Relaxed structures: Ru(0001) on PbWO4(101) (scheelite structure)

The metal film is strained to fit the substrate, and the learned potential PET-MAD placed it. DFT then relaxed the substrate's upper half and the film's two nearest planes, with the rest of the film rigid.

The substrate's slab alone (48 O, 12 Pb and 12 W atoms), relaxed in r2SCAN+rVV10:
72
Lattice="-5.0111 5.0349 0 -11.2886 -10.0697 0 0 0 28.3452" pbc="T T F"
O -11.074 -6.171 5.5
O -8.982 -1.136 5.5
O -1.878 -1.137 5.5
Pb -15.682 -5.429 5.634
Pb -8.578 -5.429 5.634
Pb -6.486 -0.395 5.634
O -13.804 -6.939 6.036
O -11.712 -1.904 6.036
O -4.608 -1.904 6.036
O -13.634 -4.142 6.412
O -6.531 -4.143 6.412
O -4.438 0.892 6.412
W -12.147 -6.912 6.676
W -10.054 -1.877 6.676
W -2.95 -1.877 6.676
O -11.57 -8.626 6.914
O -9.478 -3.591 6.914
O -7.385 1.444 6.914
O -9.138 -6.584 7.589
O -7.046 -1.549 7.589
O -4.953 3.486 7.589
W -13.569 -3.242 7.921
W -6.465 -3.242 7.921
W -4.372 1.793 7.921
O -12.035 -6.034 8.241
O -9.942 -0.999 8.241
O -2.839 -0.999 8.241
O -11.941 -3.136 8.644
O -4.838 -3.136 8.644
O -2.745 1.899 8.644
O -14.589 -4.162 9.067
O -7.486 -4.162 9.067
O -5.393 0.873 9.067
Pb -10.022 -4.692 9.182
Pb -7.93 0.343 9.182
Pb -0.826 0.343 9.182
Pb -13.491 -6.158 10.389
Pb -11.398 -1.123 10.389
Pb -4.295 -1.123 10.389
O -8.966 -6.832 10.479
O -6.874 -1.797 10.479
O -4.782 3.238 10.479
O -11.64 -7.769 10.931
O -9.548 -2.735 10.931
O -7.455 2.3 10.931
O -11.518 -4.871 11.332
O -9.426 0.164 11.332
O -2.322 0.164 11.332
W -9.999 -7.687 11.645
W -7.907 -2.653 11.645
W -5.814 2.382 11.645
O -14.437 -4.346 11.99
O -7.333 -4.346 11.99
O -5.24 0.689 11.99
O -11.968 -2.27 12.655
O -4.864 -2.27 12.655
O -2.772 2.765 12.655
W -11.388 -3.977 12.89
W -9.295 1.058 12.89
W -2.192 1.058 12.89
O -9.894 -6.746 13.132
O -7.802 -1.711 13.132
O -5.709 3.324 13.132
O -11.815 -8.983 13.52
O -9.722 -3.949 13.52
O -7.63 1.086 13.52
Pb -15.002 -5.494 13.933
Pb -7.898 -5.494 13.933
Pb -5.806 -0.459 13.933
O -12.449 -4.717 14.068
O -5.346 -4.717 14.068
O -3.253 0.318 14.068

The strained film alone (68 Ru atoms), relaxed in r2SCAN+rVV10:
68
Lattice="-5.0111 5.0349 0 -11.2886 -10.0697 0 0 0 28.3452" pbc="T T F"
Ru -10.551 -8.645 16.404
Ru -12.984 -7.46 16.404
Ru -8.264 -7.164 16.404
Ru -10.697 -5.979 16.404
Ru -13.129 -4.795 16.404
Ru -8.41 -4.498 16.404
Ru -10.842 -3.314 16.404
Ru -6.123 -3.018 16.404
Ru -8.556 -1.833 16.404
Ru -3.836 -1.537 16.404
Ru -10.988 -0.648 16.404
Ru -6.269 -0.352 16.404
Ru -1.549 -0.056 16.404
Ru -8.701 0.833 16.404
Ru -3.982 1.129 16.404
Ru -6.415 2.314 16.404
Ru -4.128 3.794 16.404
Ru -11.278 -10.024 18.454
Ru -11.423 -7.359 18.454
Ru -13.856 -6.174 18.454
Ru -9.136 -5.878 18.454
Ru -11.569 -4.693 18.454
Ru -6.85 -4.397 18.454
Ru -14.002 -3.508 18.454
Ru -9.282 -3.212 18.454
Ru -4.563 -2.916 18.454
Ru -11.715 -2.028 18.454
Ru -6.995 -1.731 18.454
Ru -2.276 -1.435 18.454
Ru -9.428 -0.547 18.454
Ru -4.709 -0.251 18.454
Ru -7.141 0.934 18.454
Ru -2.422 1.23 18.454
Ru -4.854 2.415 18.454
Ru -10.549 -8.644 20.579
Ru -12.982 -7.459 20.579
Ru -8.262 -7.163 20.579
Ru -10.695 -5.979 20.579
Ru -13.128 -4.794 20.579
Ru -8.408 -4.498 20.579
Ru -10.841 -3.313 20.579
Ru -6.121 -3.017 20.579
Ru -8.554 -1.832 20.579
Ru -3.834 -1.536 20.579
Ru -10.987 -0.647 20.579
Ru -6.267 -0.351 20.579
Ru -1.548 -0.055 20.579
Ru -8.7 0.833 20.579
Ru -3.98 1.129 20.579
Ru -6.413 2.314 20.579
Ru -4.126 3.795 20.579
Ru -11.263 -10.026 22.707
Ru -11.409 -7.361 22.707
Ru -13.841 -6.176 22.707
Ru -9.122 -5.88 22.707
Ru -11.554 -4.695 22.707
Ru -6.835 -4.399 22.707
Ru -13.987 -3.51 22.707
Ru -9.268 -3.214 22.707
Ru -4.548 -2.918 22.707
Ru -11.7 -2.03 22.707
Ru -6.981 -1.733 22.707
Ru -2.261 -1.437 22.707
Ru -9.413 -0.549 22.707
Ru -4.694 -0.253 22.707
Ru -7.127 0.932 22.707
Ru -2.407 1.228 22.707
Ru -4.84 2.413 22.707
